Relaxed point defects in Sr2Pt (Pnma)

Each is one defect in a periodic cell, named by the atoms that it adds and removes. Nearby atoms may have rearranged, and its site needn't be the most stable one. Unless it was free, the lattice is the bulk crystal's, which may come from another functional.

One interstitial H atom (HPt8Sr16), relaxed in r2SCAN with the lattice free:
25
Lattice="14.7717 0.0001 7.162 -14.82 -4.4107 -14.223 -29.64 -0.0002 -28.446" pbc="T T T"
H -37.742 -3.308 -36.276
Sr -30.26 -3.308 -33.892
Sr -25.212 -3.308 -30.289
Pt -27.62 -3.308 -28.475
Sr -26.509 -1.063 -26.815
Sr -22.772 -3.308 -26.572
Pt -24.131 -1.107 -24.997
Pt -20.389 -3.308 -24.687
Sr -21.709 -0.977 -23.185
Sr -18.056 -3.308 -22.808
Pt -16.752 -1.11 -21.221
Sr -15.403 -3.308 -19.669
Sr -19.05 -1.05 -19.285
Sr -10.574 -3.307 -16.183
Sr -14.187 -1.078 -15.824
Pt -12.885 -3.307 -14.273
Sr -11.689 -1.141 -12.592
Sr -7.941 -3.307 -12.288
Pt -9.311 -1.097 -10.774
Pt -5.448 -3.307 -10.57
Sr -6.889 -1.227 -8.962
Sr -3.129 -3.307 -8.643
Pt -1.932 -1.095 -6.998
Sr -4.23 -1.154 -5.062
Sr 0.633 -1.126 -1.601
